Relaxed structures: Zn0.1875Cd0.8125Se/Hg0.3125Cd0.5Mg0.1875S0.875Se0.125 on InP(001)

Each layer is strained to the substrate's lattice, and an alloy is one quasirandom cell.

Bulk Hg0.3125Cd0.5Mg0.1875S0.875Se0.125, strained in its (001) plane (8 Cd, 5 Hg, 3 Mg, 14 S and 2 Se atoms), relaxed in r2SCAN+rVV10:
32
Lattice="8.3226 0 0 0 8.3226 0 0 0 11.6772" pbc="T T T"
Hg 4.178 0.042 0.723
Hg 8.307 0.028 0.709
Cd 8.296 4.149 0.758
Mg 4.173 4.157 0.756
S 2.124 4.166 2.113
S 6.252 0.02 2.246
S 6.183 4.101 2.167
S 2.073 8.315 2.188
Mg 6.311 2.084 3.541
Cd 2.023 2.099 3.6
Cd 2.081 6.219 3.633
Cd 6.241 6.196 3.611
Se 4.231 2.122 5.02
S 8.249 2.101 5.031
S 4.172 6.208 5.082
S 8.31 6.218 5.087
Cd 8.241 0.014 6.493
Cd 8.302 4.144 6.566
Cd 4.174 4.202 6.632
Hg 4.235 8.296 6.552
S 2.062 4.189 8.022
Se 2.053 8.312 8.046
S 6.27 0.051 8.108
S 6.254 4.085 8.079
Mg 6.233 2.08 9.493
Hg 6.232 6.223 9.499
Hg 2.11 2.147 9.58
Cd 2.096 6.185 9.585
S 8.239 2.114 10.914
S 4.26 2.176 10.972
S 4.172 6.177 11.04
S 8.317 6.22 10.987

A superlattice of the two layers (32 Cd, 7 Hg, 5 Mg, 21 S, 27 Se and 4 Zn atoms), relaxed in r2SCAN:
96
Lattice="8.3226 0 0 0 8.3226 0 0 0 36.1838" pbc="T T T"
Cd 8.311 4.144 0.675
Zn 8.302 8.316 0.68
Cd 4.163 4.203 0.821
Cd 4.154 8.275 0.829
Se 1.911 8.318 2.213
Se 6.389 8.307 2.23
Se 2.025 4.16 2.328
Se 6.29 4.167 2.346
Cd 1.987 2.041 3.877
Cd 6.329 2.041 3.881
Cd 1.974 6.275 3.881
Cd 6.342 6.273 3.906
Se 4.157 2.07 5.357
Se 4.152 6.25 5.356
Se 8.321 2.075 5.621
Se 0.005 6.242 5.641
Zn 0.002 0.004 6.97
Zn 0.002 4.152 6.977
Cd 4.16 4.161 6.956
Cd 4.16 8.321 6.959
Se 1.97 0.002 8.414
Se 6.353 0.002 8.411
Se 1.966 4.159 8.44
Se 6.357 4.159 8.436
Cd 2.001 2.065 10.041
Cd 6.323 2.065 10.039
Cd 2.001 6.258 10.036
Cd 6.324 6.257 10.034
Se 4.162 2.08 11.534
Se 4.163 6.244 11.53
Se 0.001 1.967 11.759
Se 0.001 6.357 11.754
Cd 4.162 -0.001 13.145
Cd 4.161 4.163 13.132
Cd 0.003 4.164 13.213
Zn 0.003 8.321 13.231
Se 6.325 0.001 14.664
Se 2 8.318 14.668
Se 2.112 4.168 14.772
Se 6.213 4.163 14.765
Cd 2.095 2.047 16.323
Cd 6.233 2.05 16.326
Cd 2.104 6.276 16.343
Cd 6.219 6.276 16.326
Se 0.004 2.093 17.909
Se 8.316 6.239 17.902
Se 4.163 2.145 17.951
Se 4.169 6.198 17.974
Hg 4.174 0.025 19.534
Hg 8.311 0 19.525
Mg 4.165 4.162 19.533
Cd 8.322 4.175 19.523
S 6.194 4.108 20.921
S 2.131 4.182 20.907
S 6.255 0.034 21.048
S 2.071 8.302 21.008
Mg 6.317 2.107 22.331
Cd 2.024 2.105 22.385
Cd 6.242 6.195 22.393
Cd 2.082 6.215 22.454
Se 4.237 2.129 23.798
S 8.249 2.106 23.817
S 4.185 6.208 23.879
S 8.3 6.217 23.886
Cd 8.238 0.02 25.287
Hg 4.238 8.307 25.337
Cd 8.296 4.141 25.361
Cd 4.179 4.197 25.422
S 2.065 4.191 26.804
Se 2.057 8.312 26.837
S 6.266 0.056 26.906
S 6.252 4.073 26.872
Mg 6.226 2.08 28.294
Hg 6.226 6.216 28.282
Hg 2.116 2.152 28.364
Cd 2.106 6.179 28.376
S 8.237 2.127 29.688
S 4.262 2.194 29.765
S 4.178 6.149 29.84
S 8.315 6.211 29.764
Hg 8.295 0.031 31.138
Hg 4.186 0.038 31.157
Cd 8.288 4.149 31.226
Mg 4.193 4.146 31.264
S 2.115 4.156 32.588
S 2.071 8.32 32.593
S 6.252 0.042 32.679
S 6.206 4.103 32.687
Cd 2.008 2.07 34.048
Mg 6.319 2.061 34.037
Cd 2.063 6.244 34.055
Cd 6.249 6.245 34.08
S 8.261 1.951 35.526
Se 4.217 2.077 35.467
S 4.148 6.238 35.502
S 0.003 6.353 35.556
